Relaxed structures from a DFT study of these cases:
- the reaction N-H* + HfCp(NMe2)3 → N-Hf(NMe2)3* + CpH (HfCp(NMe2)3 = (cyclopentadienyl)tris(dimethylamido)hafnium) on amorphous Si3N4 with 4.3 NH2 and 4.3 NH per nm²
- the reaction HfCp(NMe2)3 → HfC11H23N3* (in which the surface's N-Si bond parts; HfCp(NMe2)3 = (cyclopentadienyl)tris(dimethylamido)hafnium) on amorphous Si3N4 with 4.3 NH2 and 4.3 NH per nm²
- (cyclopentadienyl)tris(dimethylamido)hafnium adsorbed on amorphous Si3N4 with 4.3 NH2 and 4.3 NH per nm²
- the reaction N-H* + HfCp(NMe2)3 → N-Hf(C5H5)(NMe2)2* + HNMe2 (HfCp(NMe2)3 = (cyclopentadienyl)tris(dimethylamido)hafnium) on amorphous Si3N4 with 4.3 NH2 and 4.3 NH per nm²

They can include metastable forms and reference structures, such as a clean host or a free molecule. Learned potentials proposed many of the starting structures, and made any amorphous part.

A slab (C11H51HfN49Si31), relaxed in r2SCAN+rVV10 with the first 39 atoms held:
143
Lattice="10.7284 0 0 0.5929 10.8538 0 0 0 32.5" pbc="T T F"
H 2.188 4.547 6
H 5.754 2.33 6.18
H 10.494 4.26 6.169
H 3.997 7.335 6.398
H 6.981 8.052 6.418
H 3.483 2.948 6.589
H 6.258 10.457 6.727
H 5.228 4.858 6.786
Si 1.007 4.578 6.898
H 1.956 8.568 7.009
H 10.335 1.802 7.178
N 3.734 6.919 7.282
Si 5.192 1.868 7.478
N 3.711 2.662 7.536
N 8.811 6.255 7.483
H 2.967 10.382 7.474
N 5.474 0.144 7.553
H 8.732 0.884 7.606
H 11.187 8.916 7.608
N 0.959 6.191 7.706
Si 7.428 7.49 7.714
N 8.138 0.096 7.828
Si 4.791 5.75 7.882
Si 2.231 7.385 7.867
N 10.335 8.554 8.019
N 1.193 3.546 8.276
Si 10.277 6.88 8.401
N 3.258 10.443 8.433
Si 10.619 2.415 8.501
N 6.178 6.616 8.522
Si 6.696 0.455 8.708
N 6.376 2.136 8.84
Si 2.89 3.427 8.774
Si 9.291 9.658 8.783
Si 8.696 4.95 8.914
N 7.897 8.588 8.904
N 9.094 3.269 8.985
N 3.942 4.813 9.137
N 2.371 7.853 9.543
Si 2.214 0.777 9.618
N 0.49 1.084 9.57
Si 3.508 9.249 9.63
Si 7.551 2.989 9.764
N 9.796 5.963 9.775
N 7.286 4.708 9.949
N 3.064 2.232 10.018
N 5.031 8.671 10.03
Si 6.712 8.973 10.105
Si 6.452 6.225 10.221
N 7.009 10.672 10.293
N 9.576 10.451 10.39
N 3.331 10.53 10.822
Si 10.519 0.11 10.94
Si 3.939 5.047 10.852
Si 1.955 7.043 11.128
N 8.075 2.143 11.183
N 5.031 6.25 11.201
N 7.032 7.639 11.183
Si 7.715 0.404 11.269
N 2.328 5.3 11.329
Si 10.014 5.689 11.43
H 5.573 3.599 11.558
Si 4.761 7.903 11.622
Si 3.613 2.378 11.682
N 4.588 3.742 11.743
N 10.538 4.034 11.674
N 0.859 9.527 11.727
N 11.098 6.957 11.814
Si 9.54 2.658 12.113
N 3.069 7.961 12.139
N 10.532 1.248 12.272
Si 4.183 10.581 12.323
Si 1.399 4.207 12.368
N 4.528 1.142 12.5
N 8.687 5.857 12.487
N 2.182 2.666 12.611
Si 10.548 8.422 12.638
Si 7.896 7.367 12.687
N 5.189 9.22 12.715
H 6.165 9.506 12.721
H 8.205 5.026 12.799
N 7.247 0.258 12.93
Si 2.07 9.219 12.91
N 8.956 8.604 12.972
Si 1.258 1.327 13.285
H 8.19 10.191 13.29
N 2.806 10.706 13.365
Si 5.913 1.136 13.547
H 5.645 3.463 13.591
N 8.975 3.066 13.711
H 7.225 3.068 13.907
N 1.115 4.796 13.985
H 0.615 5.678 13.997
N 6.743 7.032 13.955
N 0.926 8.605 14.005
N 6.236 2.774 14.054
H 9.588 3.749 14.149
H 6.034 7.731 14.142
H 8.97 2.234 14.29
H 3.509 3.449 14.428
H 1.931 4.891 14.577
H 1.081 7.906 14.713
H 7.217 6.815 14.823
N 0.947 1.728 14.923
H 5.232 5.444 15.013
H 0.69 2.689 15.112
H 4.843 9.782 15.063
N 5.652 0.52 15.248
H 7.267 9.494 15.239
H 3.523 0.501 15.379
C 3.798 3.784 15.414
H 7.724 0.032 15.45
H 0.415 1.07 15.476
C 4.969 10.719 15.611
C 4.693 4.834 15.729
C 7.339 10.481 15.71
H 8.773 5.099 15.944
H 9.42 2.813 16.167
Hf 5.764 2.665 16.44
C 3.344 3.21 16.626
H 7.243 5.663 16.63
H 2.644 2.39 16.684
H 4.986 10.497 16.676
N 7.541 3.592 16.756
C 8.049 4.944 16.759
H 7.264 10.377 16.794
H 8.311 1.615 16.859
C 8.643 2.659 16.924
C 4.798 4.893 17.139
C 3.968 3.892 17.693
H 8.568 5.175 17.701
H 5.411 5.573 17.71
H 9.129 2.776 17.903
H 3.652 1.007 18.074
N 5.702 1.535 18.202
C 4.503 0.928 18.748
H 3.853 3.677 18.743
H 7.6 2.051 18.978
H 5.24 10.712 18.97
C 6.724 1.463 19.229
H 7.05 0.427 19.419
H 4.217 1.406 19.701
H 6.34 1.849 20.187

A slab (C11H51HfN49Si31), relaxed in r2SCAN+rVV10 with the first 39 atoms held:
143
Lattice="10.7284 0 0 0.5929 10.8538 0 0 0 32.5" pbc="T T F"
H 2.188 4.547 6
H 5.754 2.33 6.18
H 10.494 4.26 6.169
H 3.997 7.335 6.398
H 6.981 8.052 6.418
H 3.483 2.948 6.589
H 6.258 10.457 6.727
H 5.228 4.858 6.786
Si 1.007 4.578 6.898
H 1.956 8.568 7.009
H 10.335 1.802 7.178
N 3.734 6.919 7.282
Si 5.192 1.868 7.478
N 3.711 2.662 7.536
N 8.811 6.255 7.483
H 2.967 10.382 7.474
N 5.474 0.144 7.553
H 8.732 0.884 7.606
H 11.187 8.916 7.608
N 0.959 6.191 7.706
Si 7.428 7.49 7.714
N 8.138 0.096 7.828
Si 4.791 5.75 7.882
Si 2.231 7.385 7.867
N 10.335 8.554 8.019
N 1.193 3.546 8.276
Si 10.277 6.88 8.401
N 3.258 10.443 8.433
Si 10.619 2.415 8.501
N 6.178 6.616 8.522
Si 6.696 0.455 8.708
N 6.376 2.136 8.84
Si 2.89 3.427 8.774
Si 9.291 9.658 8.783
Si 8.696 4.95 8.914
N 7.897 8.588 8.904
N 9.094 3.269 8.985
N 3.942 4.813 9.137
N 2.371 7.853 9.543
Si 2.261 0.795 9.617
N 0.539 1.141 9.565
Si 3.485 9.26 9.628
Si 7.496 3.029 9.841
N 9.801 5.961 9.787
N 7.275 4.741 9.894
N 3.078 2.262 9.998
N 4.979 8.623 9.989
Si 6.637 8.918 10.037
Si 6.426 6.201 10.217
N 7.1 10.531 10.341
N 9.644 10.525 10.314
Si 3.918 5.097 10.822
N 3.425 10.557 10.807
Si 10.522 0.275 10.901
Si 1.966 7.065 11.1
N 7.033 7.595 11.102
N 5.013 6.282 11.248
N 2.293 5.344 11.27
N 7.784 2.458 11.463
Si 10.035 5.743 11.451
Si 8.424 10.338 11.505
Si 3.649 2.449 11.623
N 4.635 3.792 11.599
Si 4.705 7.946 11.608
N 0.962 9.689 11.611
N 10.525 4.114 11.831
N 11.112 7.052 11.756
N 3.037 7.995 12.134
N 4.737 1.269 12.239
N 10.474 1.357 12.278
Si 9.43 2.777 12.284
Si 4.375 10.707 12.262
Si 1.464 4.262 12.399
Si 10.642 8.572 12.415
N 8.966 8.866 12.374
Si 6.443 1.771 12.543
H 5.072 4.044 12.477
N 8.728 6.032 12.517
N 2.222 2.696 12.583
Si 7.916 7.517 12.551
N 5.257 9.28 12.579
Si 2.15 9.37 12.827
N 7.377 0.384 12.895
Si 1.265 1.401 13.237
H 8.563 5.32 13.221
N 2.941 10.834 13.315
H 5.807 9.125 13.419
H 7.807 10.641 13.694
N 6.194 2.804 13.884
N 8.997 3.216 13.912
N 0.876 8.794 13.87
N 1.593 4.97 13.966
N 7.023 7.673 14.023
H 1.208 5.895 14.09
H 6.875 3.478 14.198
H 6.302 6.988 14.214
H 5.296 2.855 14.335
H 9.835 3.495 14.415
H 8.584 2.461 14.451
H 1.026 8.068 14.556
H 1.354 4.367 14.743
N 0.789 1.836 14.841
H 7.568 7.813 14.873
H 9.698 10.15 14.99
H 10.706 1.34 15.194
H 6.001 10.607 15.324
H 9.556 6.481 15.361
H 1.537 1.709 15.513
H 4.634 9.501 15.462
H 7.132 1.062 15.603
C 5.266 10.205 16.023
C 9.48 10.577 15.961
H 10.425 7.819 16.135
H 7.347 5.876 16.16
H 4.017 0.18 16.334
C 7.858 0.639 16.283
C 9.718 7.012 16.314
N 8.479 7.534 16.85
H 10.182 6.291 17.005
C 7.542 6.443 17.083
C 10.214 10.319 17.147
N 5.897 9.561 17.158
H 11.072 9.668 17.23
H 6.585 6.816 17.457
H 4.268 8.24 17.451
Hf 7.899 9.367 17.583
C 7.957 0.945 17.664
H 7.937 5.728 17.82
C 4.866 8.982 18.004
C 9.052 0.227 18.196
H 7.307 1.614 18.209
H 4.164 9.753 18.36
H 5.302 8.49 18.873
H 9.384 0.241 19.223
H 8.937 7.123 19.56
N 7.809 8.886 19.557
H 6.713 10.644 19.92
C 8.5 7.833 20.264
C 7.237 9.854 20.468
H 7.818 7.282 20.928
H 9.312 8.227 20.895
H 6.502 9.387 21.14
H 8.001 10.333 21.102

A slab (C11H51HfN49Si31), relaxed in r2SCAN+rVV10 with the first 39 atoms held:
143
Lattice="10.7284 0 0 0.5929 10.8538 0 0 0 32.5" pbc="T T F"
H 2.188 4.547 6
H 5.754 2.33 6.18
H 10.494 4.26 6.169
H 3.997 7.335 6.398
H 6.981 8.052 6.418
H 3.483 2.948 6.589
H 6.258 10.457 6.727
H 5.228 4.858 6.786
Si 1.007 4.578 6.898
H 1.956 8.568 7.009
H 10.335 1.802 7.178
N 3.734 6.919 7.282
Si 5.192 1.868 7.478
N 3.711 2.662 7.536
N 8.811 6.255 7.483
H 2.967 10.382 7.474
N 5.474 0.144 7.553
H 8.732 0.884 7.606
H 11.187 8.916 7.608
N 0.959 6.191 7.706
Si 7.428 7.49 7.714
N 8.138 0.096 7.828
Si 4.791 5.75 7.882
Si 2.231 7.385 7.867
N 10.335 8.554 8.019
N 1.193 3.546 8.276
Si 10.277 6.88 8.401
N 3.258 10.443 8.433
Si 10.619 2.415 8.501
N 6.178 6.616 8.522
Si 6.696 0.455 8.708
N 6.376 2.136 8.84
Si 2.89 3.427 8.774
Si 9.291 9.658 8.783
Si 8.696 4.95 8.914
N 7.897 8.588 8.904
N 9.094 3.269 8.985
N 3.942 4.813 9.137
N 2.371 7.853 9.543
Si 2.257 0.793 9.617
N 0.535 1.139 9.568
Si 3.486 9.261 9.627
Si 7.498 3.028 9.839
N 9.804 5.954 9.783
N 7.273 4.739 9.891
N 3.075 2.259 9.996
N 4.978 8.624 9.995
Si 6.638 8.918 10.036
Si 6.428 6.201 10.216
N 7.099 10.531 10.344
N 9.641 10.516 10.322
Si 3.922 5.098 10.822
N 3.422 10.556 10.808
Si 10.517 0.275 10.906
Si 1.963 7.071 11.096
N 7.036 7.594 11.095
N 2.301 5.351 11.283
N 5.017 6.282 11.251
Si 10.041 5.744 11.447
N 7.789 2.457 11.461
Si 8.419 10.333 11.515
Si 3.647 2.448 11.621
N 4.631 3.79 11.595
Si 4.708 7.946 11.612
N 0.957 9.694 11.626
N 11.103 7.066 11.726
N 10.534 4.112 11.826
N 3.037 7.989 12.145
N 4.735 1.271 12.245
N 10.47 1.358 12.283
Si 9.435 2.782 12.284
Si 4.372 10.708 12.262
Si 1.46 4.266 12.397
Si 10.636 8.568 12.418
N 8.954 8.861 12.395
Si 6.446 1.774 12.537
H 5.1 4.016 12.465
N 8.723 6.019 12.497
Si 7.911 7.501 12.549
N 2.217 2.694 12.577
N 5.257 9.283 12.586
Si 2.142 9.363 12.839
N 7.372 0.385 12.904
Si 1.263 1.401 13.238
H 8.59 5.33 13.229
N 2.937 10.831 13.318
H 5.799 9.122 13.429
H 7.782 10.646 13.703
N 6.203 2.866 13.833
N 9.018 3.24 13.911
N 1.475 5.033 13.949
N 0.876 8.763 13.876
H 2.07 5.844 14.041
N 6.97 7.584 13.992
H 6.278 6.855 14.119
H 6.937 3.469 14.174
H 5.378 2.809 14.406
H 9.838 3.609 14.383
H 8.669 2.482 14.488
H 1.02 7.978 14.497
H 1.56 4.423 14.75
N 0.807 1.842 14.844
H 7.448 7.738 14.88
H 9.796 10.246 15.09
H 4.272 0.421 15.23
H 10.7 1.392 15.2
H 9.327 6.487 15.361
H 4.538 8.836 15.354
H 7.276 1.231 15.522
H 1.549 1.677 15.514
H 10.038 8.061 15.725
C 9.493 10.653 16.047
C 9.527 7.209 16.167
C 4.589 0.372 16.282
C 7.902 0.774 16.276
C 4.905 8.869 16.39
H 5.244 1.218 16.489
H 7.254 5.818 16.471
H 5.379 7.907 16.602
N 5.833 9.971 16.596
N 8.305 7.626 16.835
H 3.677 0.499 16.887
H 10.216 6.712 16.868
H 4.027 8.961 17.048
C 7.599 6.445 17.31
C 10.045 10.298 17.305
Hf 7.647 9.506 17.41
H 10.826 9.57 17.467
C 7.83 1.017 17.668
H 8.257 5.814 17.926
H 6.734 6.716 17.919
H 7.152 1.698 18.164
C 8.792 0.195 18.306
H 5.112 9.939 19.241
N 7.004 9.048 19.29
H 8.98 0.146 19.368
H 8.826 8.081 19.697
C 5.791 9.468 19.954
C 7.916 8.405 20.213
H 5.27 8.613 20.412
H 7.462 7.512 20.669
H 5.991 10.189 20.763
H 8.215 9.073 21.036

A slab (C11H51HfN49Si31), relaxed in r2SCAN+rVV10 with the first 39 atoms held:
143
Lattice="10.7284 0 0 0.5929 10.8538 0 0 0 32.5" pbc="T T F"
H 2.188 4.547 6
H 5.754 2.33 6.18
H 10.494 4.26 6.169
H 3.997 7.335 6.398
H 6.981 8.052 6.418
H 3.483 2.948 6.589
H 6.258 10.457 6.727
H 5.228 4.858 6.786
Si 1.007 4.578 6.898
H 1.956 8.568 7.009
H 10.335 1.802 7.178
N 3.734 6.919 7.282
Si 5.192 1.868 7.478
N 3.711 2.662 7.536
N 8.811 6.255 7.483
H 2.967 10.382 7.474
N 5.474 0.144 7.553
H 8.732 0.884 7.606
H 11.187 8.916 7.608
N 0.959 6.191 7.706
Si 7.428 7.49 7.714
N 8.138 0.096 7.828
Si 4.791 5.75 7.882
Si 2.231 7.385 7.867
N 10.335 8.554 8.019
N 1.193 3.546 8.276
Si 10.277 6.88 8.401
N 3.258 10.443 8.433
Si 10.619 2.415 8.501
N 6.178 6.616 8.522
Si 6.696 0.455 8.708
N 6.376 2.136 8.84
Si 2.89 3.427 8.774
Si 9.291 9.658 8.783
Si 8.696 4.95 8.914
N 7.897 8.588 8.904
N 9.094 3.269 8.985
N 3.942 4.813 9.137
N 2.371 7.853 9.543
Si 2.259 0.794 9.617
N 0.536 1.134 9.559
Si 3.486 9.26 9.627
Si 7.497 3.029 9.838
N 9.8 5.963 9.786
N 7.274 4.74 9.891
N 3.067 2.265 10.006
N 4.979 8.625 9.996
Si 6.638 8.917 10.039
Si 6.425 6.2 10.216
N 7.099 10.531 10.346
N 9.64 10.517 10.318
Si 3.917 5.098 10.821
N 3.428 10.557 10.806
Si 10.521 0.265 10.896
Si 1.961 7.067 11.096
N 7.035 7.591 11.097
N 5.013 6.282 11.247
N 2.289 5.344 11.257
Si 10.033 5.746 11.448
N 7.79 2.46 11.46
Si 8.421 10.333 11.515
Si 3.645 2.452 11.633
N 4.623 3.796 11.605
Si 4.703 7.944 11.611
N 0.962 9.678 11.604
N 10.528 4.115 11.817
N 11.109 7.052 11.76
N 3.034 7.987 12.14
N 4.74 1.273 12.245
N 10.48 1.356 12.266
Si 9.438 2.776 12.275
Si 4.382 10.706 12.26
Si 1.452 4.267 12.39
Si 10.636 8.572 12.427
N 8.955 8.858 12.385
Si 6.452 1.777 12.541
H 5.096 4.018 12.475
N 8.722 6.022 12.509
Si 7.907 7.504 12.55
N 2.219 2.705 12.609
N 5.263 9.277 12.584
Si 2.146 9.368 12.828
N 7.383 0.389 12.903
Si 1.263 1.391 13.234
H 8.574 5.322 13.227
N 2.948 10.831 13.309
H 5.758 9.111 13.455
H 7.828 10.661 13.716
N 6.203 2.887 13.822
N 9.033 3.221 13.911
N 0.87 8.811 13.869
N 1.459 5.003 13.96
H 1.642 5.999 13.981
N 6.989 7.609 14.021
H 6.959 3.449 14.184
H 6.303 6.876 14.163
H 9.881 3.522 14.385
H 8.649 2.456 14.455
H 5.439 2.745 14.462
H 2.036 4.536 14.645
H 0.983 8.185 14.658
N 0.754 1.757 14.843
H 7.568 7.657 14.853
H 10.094 6.278 15.046
H 10.683 1.212 15.143
H 3.317 7.654 15.172
H 1.487 1.634 15.532
H 9.842 8.883 15.697
H 2.234 9.839 15.841
C 9.653 6.673 15.952
C 3.234 7.388 16.24
H 3.193 6.299 16.316
C 9.518 8.046 16.301
H 0.615 4.292 16.38
H 4.163 7.729 16.722
N 2.07 7.979 16.865
C 2.147 9.43 16.856
H 2.141 3.667 17.004
C 9.118 5.904 17.012
H 9.084 4.826 17.055
C 1.151 4.058 17.299
H 1.255 9.869 17.319
H 3.018 9.781 17.432
C 8.914 8.111 17.577
H 0.624 3.23 17.803
Hf 0.51 7.077 17.839
C 8.672 6.788 18.018
H 8.697 9.015 18.128
N 1.283 5.214 18.156
H 8.237 6.498 18.963
H 3.056 4.542 19.095
C 2.037 4.876 19.348
H 2.674 8.179 19.424
N 0.582 8.009 19.66
H 1.559 4.056 19.906
H 2.118 5.731 20.019
C 1.889 8.436 20.139
H 9.31 8.061 20.311
H 1.92 9.524 20.299
C 10.302 8.372 20.632
H 10.281 9.459 20.804
H 2.137 7.961 21.1
H 10.501 7.901 21.606

A slab (C11H51HfN49Si31), relaxed in r2SCAN+rVV10 with the first 39 atoms held:
143
Lattice="10.7284 0 0 0.5929 10.8538 0 0 0 32.5" pbc="T T F"
H 2.188 4.547 6
H 5.754 2.33 6.18
H 10.494 4.26 6.169
H 3.997 7.335 6.398
H 6.981 8.052 6.418
H 3.483 2.948 6.589
H 6.258 10.457 6.727
H 5.228 4.858 6.786
Si 1.007 4.578 6.898
H 1.956 8.568 7.009
H 10.335 1.802 7.178
N 3.734 6.919 7.282
Si 5.192 1.868 7.478
N 3.711 2.662 7.536
N 8.811 6.255 7.483
H 2.967 10.382 7.474
N 5.474 0.144 7.553
H 8.732 0.884 7.606
H 11.187 8.916 7.608
N 0.959 6.191 7.706
Si 7.428 7.49 7.714
N 8.138 0.096 7.828
Si 4.791 5.75 7.882
Si 2.231 7.385 7.867
N 10.335 8.554 8.019
N 1.193 3.546 8.276
Si 10.277 6.88 8.401
N 3.258 10.443 8.433
Si 10.619 2.415 8.501
N 6.178 6.616 8.522
Si 6.696 0.455 8.708
N 6.376 2.136 8.84
Si 2.89 3.427 8.774
Si 9.291 9.658 8.783
Si 8.696 4.95 8.914
N 7.897 8.588 8.904
N 9.094 3.269 8.985
N 3.942 4.813 9.137
N 2.371 7.853 9.543
Si 2.253 0.797 9.613
N 0.532 1.14 9.568
Si 3.472 9.263 9.639
Si 7.496 3.031 9.846
N 9.795 5.973 9.783
N 7.278 4.75 9.902
N 3.073 2.262 9.997
N 4.973 8.641 9.988
Si 6.621 8.931 10.005
Si 6.405 6.203 10.215
N 7.101 10.532 10.342
N 9.651 10.512 10.31
Si 3.923 5.076 10.826
N 3.394 10.564 10.812
Si 10.528 0.263 10.911
Si 2.001 7.068 11.115
N 6.942 7.64 11.136
N 4.996 6.275 11.225
N 2.309 5.335 11.297
Si 10.046 5.749 11.438
N 7.785 2.461 11.468
Si 8.431 10.289 11.491
Si 3.646 2.441 11.623
N 4.646 3.773 11.603
Si 4.783 7.947 11.628
N 0.952 9.668 11.623
N 10.514 4.109 11.782
N 0.41 7.034 11.763
N 3.078 8.014 12.142
N 4.719 1.246 12.235
N 10.477 1.348 12.289
Si 9.441 2.767 12.273
N 8.961 8.813 12.334
Si 4.325 10.7 12.28
Si 1.428 4.239 12.375
Si 10.637 8.544 12.419
Si 6.432 1.744 12.528
H 5.089 4.007 12.487
N 8.757 6.035 12.52
N 2.213 2.7 12.58
Si 7.884 7.48 12.559
N 5.225 9.285 12.69
Si 2.132 9.347 12.849
H 6.19 9.57 12.834
N 7.259 0.273 12.857
H 8.412 5.248 13.057
Si 1.284 1.401 13.285
N 2.907 10.813 13.33
H 7.633 0.061 13.769
N 6.228 2.809 13.843
N 9.054 3.248 13.903
N 0.85 8.774 13.883
N 1.293 4.831 14.008
N 6.937 7.358 13.963
H 0.949 5.781 14.088
H 7.001 3.364 14.182
H 6.162 7.952 14.214
H 9.828 3.779 14.295
H 8.828 2.499 14.546
H 5.512 2.622 14.528
H 2.138 4.745 14.561
H 0.978 8.076 14.603
H 7.312 6.884 14.776
N 0.995 1.759 14.929
H 3.696 8.237 14.911
H 0.686 2.682 15.192
H 4.597 6.029 15.181
H 8.624 9.562 15.245
H 6.061 10.362 15.203
H 9.486 6.112 15.344
H 0.596 1.041 15.514
H 9.61 7.813 15.805
C 3.863 8.439 15.98
H 4.031 9.509 16.091
C 8.047 9.893 16.097
C 6.696 10.306 16.076
C 9.452 6.81 16.197
C 4.712 6.244 16.255
N 4.972 7.657 16.485
H 2.929 8.185 16.509
H 7.972 4.618 16.61
H 5.529 5.619 16.626
H 3.791 5.921 16.766
H 10.309 6.556 16.843
N 8.201 6.709 16.923
C 8.062 5.35 17.429
Hf 6.746 8.112 17.392
C 8.495 9.921 17.441
C 6.304 10.583 17.408
H 4.731 0.053 17.727
H 9.48 9.641 17.787
H 8.941 5.059 18.024
H 7.185 5.256 18.072
C 7.419 10.35 18.253
H 4.208 7.339 19.117
N 6.288 7.484 19.276
H 7.438 10.47 19.325
H 8.326 7.532 19.795
C 4.988 7.284 19.876
C 7.345 7.399 20.262
H 4.923 6.301 20.367
H 4.77 8.04 20.648
H 7.351 6.417 20.76
H 7.241 8.16 21.051

A slab (C11H51HfN49Si31), relaxed in r2SCAN+rVV10 with the first 39 atoms held:
143
Lattice="10.7284 0 0 0.5929 10.8538 0 0 0 32.5" pbc="T T F"
H 2.188 4.547 6
H 5.754 2.33 6.18
H 10.494 4.26 6.169
H 3.997 7.335 6.398
H 6.981 8.052 6.418
H 3.483 2.948 6.589
H 6.258 10.457 6.727
H 5.228 4.858 6.786
Si 1.007 4.578 6.898
H 1.956 8.568 7.009
H 10.335 1.802 7.178
N 3.734 6.919 7.282
Si 5.192 1.868 7.478
N 3.711 2.662 7.536
N 8.811 6.255 7.483
H 2.967 10.382 7.474
N 5.474 0.144 7.553
H 8.732 0.884 7.606
H 11.187 8.916 7.608
N 0.959 6.191 7.706
Si 7.428 7.49 7.714
N 8.138 0.096 7.828
Si 4.791 5.75 7.882
Si 2.231 7.385 7.867
N 10.335 8.554 8.019
N 1.193 3.546 8.276
Si 10.277 6.88 8.401
N 3.258 10.443 8.433
Si 10.619 2.415 8.501
N 6.178 6.616 8.522
Si 6.696 0.455 8.708
N 6.376 2.136 8.84
Si 2.89 3.427 8.774
Si 9.291 9.658 8.783
Si 8.696 4.95 8.914
N 7.897 8.588 8.904
N 9.094 3.269 8.985
N 3.942 4.813 9.137
N 2.371 7.853 9.543
Si 2.253 0.797 9.613
N 0.533 1.138 9.564
Si 3.47 9.264 9.641
Si 7.496 3.031 9.847
N 9.793 5.974 9.782
N 7.278 4.75 9.903
N 3.075 2.261 9.996
N 4.972 8.644 9.99
Si 6.621 8.932 10.005
Si 6.405 6.203 10.215
N 7.102 10.532 10.343
N 9.652 10.51 10.309
Si 3.923 5.075 10.827
N 3.391 10.566 10.816
Si 10.528 0.26 10.906
Si 2.001 7.067 11.113
N 6.94 7.64 11.134
N 4.995 6.274 11.225
N 2.308 5.333 11.295
Si 10.048 5.75 11.436
N 7.785 2.463 11.47
Si 8.432 10.286 11.491
Si 3.643 2.438 11.625
N 4.641 3.772 11.609
Si 4.782 7.946 11.627
N 0.955 9.67 11.629
N 10.515 4.11 11.777
N 0.41 7.035 11.757
N 3.078 8.014 12.138
N 4.72 1.246 12.238
N 10.471 1.351 12.275
Si 9.442 2.77 12.269
N 8.963 8.81 12.327
Si 4.325 10.7 12.283
Si 1.429 4.235 12.373
Si 10.638 8.544 12.421
Si 6.434 1.74 12.532
H 5.091 4.001 12.492
N 8.762 6.037 12.523
N 2.205 2.689 12.576
Si 7.885 7.481 12.556
N 5.219 9.282 12.696
N 7.258 0.266 12.86
Si 2.132 9.343 12.858
H 6.182 9.564 12.86
H 8.397 5.25 13.046
Si 1.256 1.387 13.274
N 2.909 10.814 13.344
H 7.673 0.074 13.759
N 6.243 2.813 13.844
N 9.085 3.224 13.913
N 0.851 8.763 13.882
N 1.298 4.837 14.002
N 6.936 7.357 13.954
H 0.95 5.787 14.071
H 7.051 3.316 14.189
H 6.129 7.913 14.187
H 9.833 3.809 14.277
H 2.154 4.774 14.542
H 8.963 2.449 14.557
H 5.555 2.602 14.551
H 0.955 8.086 14.622
H 3.5 7.586 14.74
H 4.77 5.563 14.803
H 7.302 6.875 14.767
N 0.826 1.654 14.914
H 0.688 2.61 15.212
H 9.555 6.413 15.383
H 8.037 9.656 15.449
H 5.387 10.008 15.353
H 1.434 1.174 15.562
C 3.574 7.661 15.836
C 4.82 5.65 15.9
H 9.355 8.07 15.963
H 3.518 8.715 16.111
H 5.74 5.153 16.219
C 5.992 9.985 16.25
H 3.976 5.085 16.328
N 4.788 7.042 16.322
C 9.35 7.028 16.277
H 2.684 7.159 16.254
C 7.392 9.812 16.3
H 8.255 4.59 16.421
N 8.094 6.655 16.901
H 10.196 6.873 16.965
C 8.165 5.253 17.296
Hf 6.389 7.727 17.394
C 5.518 10.075 17.58
C 7.79 9.802 17.66
H 7.28 4.957 17.862
H 9.044 5.067 17.932
H 4.488 10.195 17.884
H 8.799 9.673 18.024
C 6.63 9.967 18.454
H 3.96 6.331 18.866
N 5.957 6.861 19.186
H 6.595 9.996 19.533
C 4.7 6.336 19.667
H 7.913 7.258 19.85
H 4.813 5.304 20.037
C 6.963 6.868 20.228
H 4.297 6.93 20.503
H 7.156 5.852 20.607
H 6.664 7.485 21.091

A slab (H28N46Si31), relaxed in r2SCAN+rVV10 with the first 39 atoms held:
105
Lattice="10.7284 0 0 0.5929 10.8538 0 0 0 32.5" pbc="T T F"
H 2.188 4.547 6
H 5.754 2.33 6.18
H 10.494 4.26 6.169
H 3.997 7.335 6.398
H 6.981 8.052 6.418
H 3.483 2.948 6.589
H 6.258 10.457 6.727
H 5.228 4.858 6.786
Si 1.007 4.578 6.898
H 1.956 8.568 7.009
H 10.335 1.802 7.178
N 3.734 6.919 7.282
Si 5.192 1.868 7.478
N 3.711 2.662 7.536
N 8.811 6.255 7.483
H 2.967 10.382 7.474
N 5.474 0.144 7.553
H 8.732 0.884 7.606
H 11.187 8.916 7.608
N 0.959 6.191 7.706
Si 7.428 7.49 7.714
N 8.138 0.096 7.828
Si 4.791 5.75 7.882
Si 2.231 7.385 7.867
N 10.335 8.554 8.019
N 1.193 3.546 8.276
Si 10.277 6.88 8.401
N 3.258 10.443 8.433
Si 10.619 2.415 8.501
N 6.178 6.616 8.522
Si 6.696 0.455 8.708
N 6.376 2.136 8.84
Si 2.89 3.427 8.774
Si 9.291 9.658 8.783
Si 8.696 4.95 8.914
N 7.897 8.588 8.904
N 9.094 3.269 8.985
N 3.942 4.813 9.137
N 2.371 7.853 9.543
Si 2.261 0.795 9.617
N 0.539 1.137 9.561
Si 3.486 9.261 9.628
Si 7.497 3.029 9.837
N 9.801 5.959 9.785
N 7.273 4.739 9.889
N 3.074 2.262 9.999
N 4.979 8.625 10
Si 6.639 8.917 10.04
Si 6.425 6.198 10.216
N 7.101 10.531 10.344
N 9.645 10.52 10.315
Si 3.918 5.097 10.823
N 3.427 10.558 10.807
Si 10.524 0.269 10.897
Si 1.96 7.071 11.098
N 7.037 7.589 11.098
N 5.013 6.282 11.248
N 2.294 5.349 11.276
Si 10.039 5.743 11.447
N 7.789 2.459 11.457
Si 8.424 10.34 11.51
Si 3.648 2.448 11.625
N 4.627 3.792 11.6
Si 4.701 7.943 11.615
N 0.966 9.686 11.613
N 11.104 7.062 11.741
N 10.531 4.11 11.818
N 3.033 7.987 12.148
N 4.739 1.27 12.244
N 10.477 1.355 12.27
Si 9.437 2.777 12.274
Si 4.377 10.704 12.263
Si 1.457 4.264 12.396
Si 10.636 8.576 12.418
N 8.958 8.866 12.373
Si 6.45 1.777 12.538
H 5.092 4.014 12.476
N 8.719 6.017 12.5
Si 7.924 7.508 12.539
N 2.217 2.695 12.586
N 5.263 9.276 12.587
Si 2.141 9.364 12.842
N 7.384 0.392 12.9
Si 1.265 1.392 13.228
H 8.623 5.348 13.256
N 2.945 10.827 13.317
H 5.759 9.112 13.456
H 7.84 10.668 13.716
N 6.201 2.882 13.822
N 9.024 3.211 13.909
N 0.858 8.799 13.875
N 1.462 5.01 13.953
H 1.873 5.927 14.033
N 7.052 7.639 14.04
H 6.959 3.442 14.183
H 6.46 6.856 14.29
H 8.645 2.441 14.449
H 9.857 3.531 14.395
H 5.434 2.742 14.458
H 0.953 8.088 14.586
H 1.677 4.429 14.749
N 0.785 1.803 14.84
H 7.644 7.857 14.831
H 10.702 1.287 15.158
H 1.528 1.639 15.51
